Relaxed structures: I-42d CuAlSe2(110) on Pnma LaGaO3(100)

2 cells of CuAlSe2(110) on 2 of LaGaO3(100), with [1-10] along [010]; the film is strained by +0.1% and −1.4% in the plane and +0.5% along its normal. The learned potential PET-MAD placed the film on the substrate, for up to three pairs of terminations. DFT then relaxed up to 6 Å on each side of the interface, with the rest of the substrate held and the rest of the film rigid, and the same atoms of each slab alone.

The interface (24 Al, 24 Cu, 28 Ga, 28 La, 84 O and 48 Se atoms), relaxed in r2SCAN+rVV10:
236
Lattice="0 7.7711 0 -11.0206 0 0 0 0 56" pbc="T T F"
O -9.989 3.967 6.823
O -4.479 3.967 6.823
O -9.992 7.688 6.823
O -4.482 7.688 6.823
La -10.861 1.944 7.67
La -5.35 1.944 7.67
O -7.857 5.83 7.675
O -2.346 5.83 7.675
O -8.425 1.939 7.851
O -2.915 1.939 7.851
Ga -8.406 3.963 7.865
Ga -2.895 3.963 7.865
La -10.96 5.83 7.886
La -5.449 5.83 7.886
Ga -8.407 7.696 7.864
Ga -2.897 7.696 7.864
O -6.728 0.219 8.925
O -1.217 0.219 8.925
O -6.729 3.667 8.921
O -1.219 3.667 8.921
O -9.432 4.148 9.458
O -3.922 4.148 9.458
O -9.433 7.505 9.457
O -3.923 7.505 9.457
La -8.18 1.942 10.379
La -2.67 1.942 10.379
O -10.674 1.943 10.521
O -5.163 1.943 10.521
Ga -5.513 3.898 10.539
Ga -0.003 3.898 10.539
O -5.868 5.828 10.529
O -0.358 5.828 10.529
Ga -5.513 7.759 10.539
Ga -0.003 7.759 10.539
La -8.272 5.828 10.733
La -2.761 5.828 10.733
O -7.015 0.286 11.783
O -1.505 0.286 11.783
O -7.015 3.598 11.783
O -1.505 3.598 11.783
O -9.787 4.173 12.085
O -4.277 4.173 12.085
O -9.787 7.484 12.085
O -4.277 7.484 12.085
La -5.539 1.943 13.189
La -0.028 1.943 13.189
Ga -8.265 0 13.311
Ga -2.755 0 13.311
Ga -8.265 3.886 13.311
Ga -2.755 3.886 13.311
O -7.884 5.828 13.261
O -2.374 5.828 13.261
O -8.647 1.943 13.361
O -3.137 1.943 13.361
La -10.992 5.828 13.433
La -5.482 5.828 13.433
O -6.744 0.287 14.537
O -1.233 0.287 14.537
O -6.744 3.599 14.537
O -1.233 3.599 14.537
O -9.499 4.173 14.83
O -3.988 4.173 14.83
O -9.499 7.484 14.83
O -3.988 7.484 14.83
La -8.237 1.943 15.934
La -2.727 1.943 15.934
O -5.892 5.828 16.007
O -0.382 5.828 16.007
Ga -5.51 0 16.056
Ga 0 0 16.056
O -10.639 1.943 16.106
O -5.129 1.943 16.106
Ga -5.51 3.886 16.056
Ga 0 3.886 16.056
La -8.294 5.828 16.178
La -2.784 5.828 16.178
O -7.032 0.287 17.282
O -1.522 0.287 17.282
O -7.032 3.599 17.282
O -1.522 3.599 17.282
O -9.787 4.173 17.576
O -4.277 4.173 17.576
O -9.787 7.484 17.576
O -4.277 7.484 17.576
La -5.539 1.943 18.68
La -0.028 1.943 18.68
Ga -8.265 0 18.802
Ga -2.755 0 18.802
Ga -8.265 3.886 18.802
Ga -2.755 3.886 18.802
O -7.884 5.828 18.752
O -2.374 5.828 18.752
O -8.647 1.943 18.851
O -3.137 1.943 18.851
La -10.992 5.828 18.924
La -5.482 5.828 18.924
O -1.203 0.247 19.973
O -6.724 0.263 20.007
O -6.712 3.628 19.976
O -1.217 3.634 20.006
O -9.477 4.135 20.368
O -3.974 4.135 20.366
O -9.482 7.513 20.366
O -3.969 7.533 20.369
La -8.239 1.944 21.388
La -2.75 1.946 21.388
O -5.828 5.835 21.471
O -0.311 5.824 21.488
Ga -0.011 0.007 21.551
O -10.67 1.94 21.591
O -5.185 1.947 21.633
Ga -11.014 3.879 21.575
Ga -5.523 3.894 21.556
La -8.278 5.816 21.649
La -2.747 5.841 21.623
Ga -5.502 7.766 21.578
O -1.616 0.233 22.606
O -7.128 3.706 22.617
O -7.055 0.208 22.702
O -1.549 3.62 22.694
O -9.942 4.14 23.291
O -4.448 4.14 23.273
O -9.967 7.53 23.271
O -4.42 7.506 23.296
O -8.637 1.938 23.963
O -3.157 1.952 24.044
O -2.448 5.809 24.007
Ga -8.273 0.053 24.133
Ga -2.753 3.857 24.13
O -8.059 5.849 24.096
Ga -2.723 0.038 24.177
La -0.077 1.923 24.233
La -5.58 1.965 24.23
Ga -8.247 3.826 24.191
La -5.713 5.804 24.545
La -0.154 5.855 24.551
O -1.206 0.132 25.312
O -6.718 3.745 25.317
O -1.463 3.751 25.549
O -6.985 0.145 25.554
Cu -8.044 3.815 26.897
Cu -2.495 7.689 26.896
Se -9.512 1.94 26.963
Se -3.889 1.924 27.041
Se -3.843 5.725 26.955
Al -7.918 0.207 27.064
Al -2.386 3.838 27.061
Se -9.295 5.911 27.059
Cu -5.175 5.773 28.931
Cu -10.695 1.888 29.015
Al -5.21 1.949 29.032
Se -6.641 3.867 28.953
Se -1.042 3.867 29.02
Al -10.711 5.842 29.012
Se -6.559 7.753 29.002
Se -1.127 7.752 28.961
Se -9.347 1.934 30.99
Se -3.831 1.953 30.982
Al -7.959 3.88 30.956
Cu -2.449 3.91 30.967
Se -9.35 5.828 30.976
Se -3.865 5.834 30.964
Cu -7.947 7.766 30.962
Al -2.454 7.763 30.959
Se -1.093 0.003 32.938
Al -10.721 1.942 32.947
Cu -5.202 1.94 32.949
Se -6.603 3.888 32.938
Cu -10.713 5.825 32.949
Al -5.211 5.828 32.947
Se -1.096 3.879 32.957
Se -6.606 7.764 32.957
Al -7.966 -0.001 34.928
Se -9.362 1.936 34.92
Se -3.848 1.946 34.938
Cu -7.958 3.884 34.925
Al -2.456 3.885 34.928
Se -9.359 5.832 34.938
Se -3.852 5.822 34.92
Cu -2.447 7.77 34.925
Se -6.603 0.003 36.899
Cu -10.713 1.94 36.909
Al -5.211 1.942 36.908
Se -6.606 3.879 36.918
Se -1.093 3.888 36.899
Al -10.721 5.828 36.908
Cu -5.202 5.825 36.909
Se -1.096 7.764 36.918
Al -2.456 -0.001 38.889
Se -9.359 1.946 38.898
Se -3.852 1.936 38.88
Al -7.966 3.885 38.889
Cu -2.447 3.884 38.886
Se -9.362 5.822 38.88
Se -3.848 5.832 38.898
Cu -7.958 7.77 38.886
Se -1.093 0.003 40.86
Al -10.721 1.942 40.868
Cu -5.202 1.94 40.87
Se -6.603 3.888 40.86
Se -1.096 3.879 40.878
Cu -10.713 5.825 40.87
Al -5.211 5.828 40.868
Se -6.606 7.764 40.878
Al -7.966 -0.001 42.85
Se -9.362 1.936 42.841
Cu -7.958 3.884 42.847
Al -2.456 3.885 42.85
Se -3.852 5.822 42.841
Cu -2.447 7.77 42.847
Se -3.848 1.946 42.859
Se -9.359 5.832 42.859
Se -6.571 0.017 44.819
Al -5.19 1.974 44.835
Se -6.617 3.881 44.821
Se -1.061 3.902 44.819
Al -10.7 5.86 44.835
Se -1.107 7.767 44.821
Cu -10.697 1.927 44.88
Cu -5.187 5.813 44.88
Se -3.764 1.989 46.744
Se -9.275 5.874 46.744
Se -9.281 1.842 46.818
Al -7.996 3.847 46.807
Se -3.771 5.727 46.818
Al -2.486 7.732 46.807
Cu -2.083 3.815 47.025
Cu -7.593 7.701 47.025
Cu -5.64 1.857 48.14
Al -0.215 2.107 48.132
Cu -0.13 5.743 48.14
Al -5.726 5.992 48.132
Se -1.173 0.042 48.77
Se -6.683 3.928 48.77
Se -6.617 0.039 49.185
Se -1.107 3.924 49.185

The strained slab of I-42d CuAlSe2(110) alone (24 Al, 24 Cu and 48 Se atoms), relaxed in r2SCAN+rVV10:
96
Lattice="0 7.7711 0 -11.0206 0 0 0 0 35.84" pbc="T T F"
Se -9.396 1.988 6.622
Se -3.886 5.874 6.622
Se -3.935 1.993 7.027
Se -9.445 5.878 7.026
Al -8.497 0.174 7.69
Cu -8.409 3.81 7.652
Al -2.987 4.06 7.69
Cu -2.898 7.696 7.652
Cu -10.376 1.873 8.778
Cu -4.866 5.758 8.778
Al -5.247 1.907 8.997
Se -1.024 3.783 8.994
Al -10.757 5.792 8.997
Se -6.534 7.668 8.995
Se -1.029 0.045 9.063
Se -6.54 3.931 9.063
Cu -2.442 3.873 10.936
Cu -7.953 7.759 10.936
Al -2.449 0.034 10.987
Se -3.878 1.946 10.991
Se -9.343 1.96 10.988
Al -7.96 3.92 10.987
Se -9.388 5.832 10.991
Se -3.833 5.846 10.988
Se -1.103 0.008 12.959
Al -10.732 1.948 12.967
Cu -5.213 1.945 12.969
Se -6.614 3.894 12.959
Se -1.107 3.884 12.977
Cu -10.723 5.831 12.969
Al -5.222 5.833 12.967
Se -6.617 7.77 12.977
Al -7.977 0.005 14.949
Cu -2.458 0.004 14.946
Se -9.373 1.942 14.94
Cu -7.968 3.89 14.946
Al -2.467 3.89 14.949
Se -3.862 5.827 14.94
Se -3.859 1.951 14.958
Se -9.369 5.837 14.958
Se -6.614 0.008 16.919
Cu -10.723 1.945 16.93
Al -5.222 1.948 16.928
Se -6.617 3.884 16.938
Se -1.103 3.894 16.919
Al -10.732 5.833 16.928
Cu -5.213 5.831 16.93
Se -1.107 7.77 16.938
Cu -7.968 0.004 18.906
Al -2.467 0.005 18.909
Se -3.862 1.942 18.901
Se -9.369 1.951 18.919
Al -7.977 3.89 18.909
Cu -2.458 3.89 18.906
Se -9.373 5.827 18.901
Se -3.859 5.837 18.919
Se -1.103 0.008 20.88
Al -10.732 1.948 20.889
Cu -5.213 1.945 20.891
Se -6.614 3.894 20.88
Se -1.107 3.884 20.899
Cu -10.723 5.831 20.891
Al -5.222 5.833 20.889
Se -6.617 7.77 20.899
Al -7.977 0.005 22.87
Cu -2.458 0.004 22.867
Se -9.373 1.942 22.862
Se -3.859 1.951 22.88
Cu -7.968 3.89 22.867
Al -2.467 3.89 22.87
Se -9.369 5.837 22.88
Se -3.862 5.827 22.862
Se -6.582 0.022 24.84
Se -1.117 0.001 24.841
Se -6.628 3.886 24.841
Se -1.071 3.908 24.84
Cu -10.708 1.933 24.901
Al -5.201 1.98 24.855
Cu -5.197 5.818 24.901
Al -10.711 5.865 24.855
Se -9.292 1.847 26.838
Se -3.775 1.994 26.765
Al -8.007 3.852 26.828
Se -3.782 5.733 26.838
Se -9.285 5.88 26.765
Al -2.497 7.737 26.828
Cu -2.094 3.821 27.045
Cu -7.604 7.706 27.045
Cu -5.651 1.863 28.161
Al -0.226 2.112 28.152
Cu -0.14 5.748 28.161
Al -5.736 5.998 28.152
Se -1.184 0.048 28.79
Se -6.694 3.933 28.79
Se -6.628 0.044 29.206
Se -1.117 3.93 29.206

The interface (24 Al, 24 Cu, 28 Ga, 28 La, 84 O and 48 Se atoms), relaxed in r2SCAN+rVV10:
236
Lattice="0 7.7711 0 -11.0206 0 0 0 0 56" pbc="T T F"
O -6.276 7.749 6.728
O -0.766 7.749 6.728
O -9.995 3.901 6.774
O -4.485 3.901 6.774
O -8.483 1.768 7.681
O -2.973 1.768 7.681
O -8.071 5.832 7.72
O -2.561 5.832 7.72
Ga -7.904 7.728 7.71
Ga -2.393 7.728 7.71
La -10.893 1.846 7.756
La -5.383 1.846 7.756
Ga -8.439 3.889 7.793
Ga -2.929 3.889 7.793
La -10.986 5.755 7.81
La -5.476 5.755 7.81
O -6.765 3.638 8.739
O -1.255 3.638 8.739
O -9.721 7.517 9.11
O -4.211 7.517 9.11
O -7.003 0.18 9.332
O -1.493 0.18 9.332
O -9.43 4.049 9.422
O -3.92 4.049 9.422
La -8.242 1.924 10.416
La -2.731 1.924 10.416
O -10.714 1.94 10.507
O -5.204 1.94 10.507
Ga -11.012 3.883 10.536
Ga -5.502 3.883 10.536
O -5.886 5.769 10.453
O -0.376 5.769 10.453
Ga -5.53 7.729 10.525
Ga -0.02 7.729 10.525
La -8.304 5.895 10.569
La -2.794 5.895 10.569
O -7.041 3.593 11.708
O -1.53 3.593 11.708
O -6.975 0.281 11.856
O -1.465 0.281 11.856
O -9.787 4.173 12.036
O -4.277 4.173 12.036
O -9.787 7.484 12.036
O -4.277 7.484 12.036
La -5.539 1.943 13.14
La -0.028 1.943 13.14
O -7.884 5.828 13.212
O -2.374 5.828 13.212
Ga -8.265 0 13.262
Ga -2.755 0 13.262
O -8.647 1.943 13.312
O -3.137 1.943 13.312
Ga -8.265 3.886 13.262
Ga -2.755 3.886 13.262
La -10.992 5.828 13.384
La -5.482 5.828 13.384
O -6.744 0.287 14.488
O -1.233 0.287 14.488
O -6.744 3.599 14.488
O -1.233 3.599 14.488
O -9.499 4.173 14.781
O -3.988 4.173 14.781
O -9.499 7.484 14.781
O -3.988 7.484 14.781
La -8.237 1.943 15.886
La -2.727 1.943 15.886
Ga -5.51 0 16.007
Ga 0 0 16.007
Ga -5.51 3.886 16.007
Ga 0 3.886 16.007
O -5.892 5.828 15.958
O -0.382 5.828 15.958
O -10.639 1.943 16.057
O -5.129 1.943 16.057
La -8.294 5.828 16.129
La -2.784 5.828 16.129
O -7.032 0.287 17.233
O -1.522 0.287 17.233
O -7.032 3.599 17.233
O -1.522 3.599 17.233
O -9.787 4.173 17.527
O -4.277 4.173 17.527
O -9.787 7.484 17.527
O -4.277 7.484 17.527
La -5.539 1.943 18.631
La -0.028 1.943 18.631
O -7.884 5.828 18.703
O -2.374 5.828 18.703
Ga -8.265 0 18.753
Ga -2.755 0 18.753
O -8.647 1.943 18.802
O -3.137 1.943 18.802
Ga -8.265 3.886 18.753
Ga -2.755 3.886 18.753
La -10.992 5.828 18.875
La -5.482 5.828 18.875
O -1.167 3.633 19.9
O -1.278 0.247 20.043
O -6.744 3.63 19.97
O -6.817 0.281 20.053
O -4.092 7.479 20.103
O -3.967 4.189 20.306
O -9.518 7.512 20.265
O -9.442 4.137 20.354
La -2.759 1.876 21.45
La -8.198 1.962 21.391
Ga -10.99 0.03 21.521
Ga -5.468 0.036 21.456
O -5.181 1.992 21.47
Ga -5.502 3.9 21.506
Ga -0.013 3.873 21.453
O -5.864 5.84 21.497
O -0.253 5.815 21.465
La -2.734 5.899 21.538
O -10.616 1.98 21.582
La -8.295 5.824 21.627
O -1.538 3.722 22.574
O -3.991 7.608 22.628
O -7.09 3.699 22.694
O -1.362 0.209 22.831
O -6.821 0.31 22.888
O -9.738 7.494 23.015
O -4.361 4.074 23.17
O -9.782 4.139 23.354
O -2.97 2.002 24
Ga -8.274 0.047 24.098
Ga -2.671 3.886 24.141
O -2.648 5.846 24.093
La -5.421 1.99 24.217
La -0.108 2.009 24.202
O -7.862 5.999 24.226
La -5.435 5.96 24.231
Ga -2.841 0.073 24.327
O -8.543 1.877 24.283
Ga -8.149 3.884 24.274
La -0.239 5.863 24.296
O -4.577 0.052 25.076
O -1.167 3.825 25.24
O -1.295 0.151 25.521
O -6.756 3.851 25.509
Se -10.052 6.041 27.015
Al -0.617 0.046 27.148
Se -4.519 2.261 27.129
Cu -0.451 4.101 27.136
Se -10.216 2.003 27.217
Al -6.174 3.888 27.192
Se -4.808 5.873 27.29
Cu -5.651 0.32 27.707
Se -2.001 0.055 29.098
Se -7.556 3.971 29.129
Se -1.894 3.964 29.084
Cu -8.933 5.925 29.125
Se -7.487 0.076 29.16
Al -8.888 2.013 29.186
Cu -3.346 2.04 29.191
Al -3.349 5.853 29.165
Al -6.099 0.066 31.122
Cu -0.639 0.066 31.08
Se -10.255 2.005 31.141
Se -4.727 2.024 31.134
Cu -6.144 3.96 31.08
Al -0.601 3.965 31.103
Se -10.238 5.911 31.128
Se -4.718 5.885 31.131
Se -7.467 0.07 33.084
Se -1.954 0.08 33.102
Cu -8.868 2.019 33.094
Al -3.349 2.016 33.092
Se -7.464 3.965 33.102
Se -1.957 3.956 33.084
Al -8.859 5.902 33.092
Cu -3.358 5.904 33.094
Cu -6.113 0.074 35.071
Al -0.594 0.073 35.074
Se -10.222 2.013 35.083
Se -4.708 2.022 35.065
Al -6.104 3.959 35.074
Cu -0.602 3.96 35.071
Se -10.219 5.908 35.065
Se -4.712 5.898 35.083
Se -1.957 0.07 37.044
Se -7.467 3.956 37.044
Se -7.464 0.08 37.063
Al -8.859 2.016 37.053
Cu -3.358 2.019 37.055
Se -1.954 3.965 37.063
Cu -8.868 5.904 37.055
Al -3.349 5.902 37.053
Al -6.104 0.073 39.034
Cu -0.602 0.074 39.032
Se -10.219 2.022 39.026
Se -4.712 2.013 39.044
Cu -6.113 3.96 39.032
Al -0.594 3.959 39.034
Se -10.222 5.898 39.044
Se -4.708 5.908 39.026
Se -7.467 0.07 41.005
Se -1.954 0.08 41.024
Cu -8.868 2.019 41.016
Al -3.349 2.016 41.014
Se -7.464 3.965 41.024
Se -1.957 3.956 41.005
Al -8.859 5.902 41.014
Cu -3.358 5.904 41.016
Cu -6.113 0.074 42.992
Al -0.594 0.073 42.995
Se -10.222 2.013 43.004
Se -4.708 2.022 42.987
Al -6.104 3.959 42.995
Cu -0.602 3.96 42.992
Se -10.219 5.908 42.987
Se -4.712 5.898 43.004
Se -7.453 0.078 44.966
Se -1.989 0.056 44.965
Al -8.88 1.984 44.98
Cu -3.373 2.031 45.026
Se -7.499 3.942 44.965
Se -1.943 3.963 44.966
Cu -8.884 5.917 45.026
Al -3.37 5.87 44.98
Se -10.306 1.97 46.89
Se -4.796 5.855 46.89
Al -6.074 0.112 46.953
Se -4.789 2.117 46.963
Al -0.564 3.998 46.953
Se -10.299 6.003 46.963
Cu -0.967 0.143 47.17
Cu -6.477 4.029 47.17
Al -2.834 1.852 48.278
Cu -8.43 2.101 48.286
Al -8.345 5.737 48.278
Cu -2.92 5.987 48.286
Se -7.387 0.031 48.916
Se -1.877 3.916 48.916
Se -1.943 0.034 49.331
Se -7.453 3.92 49.331
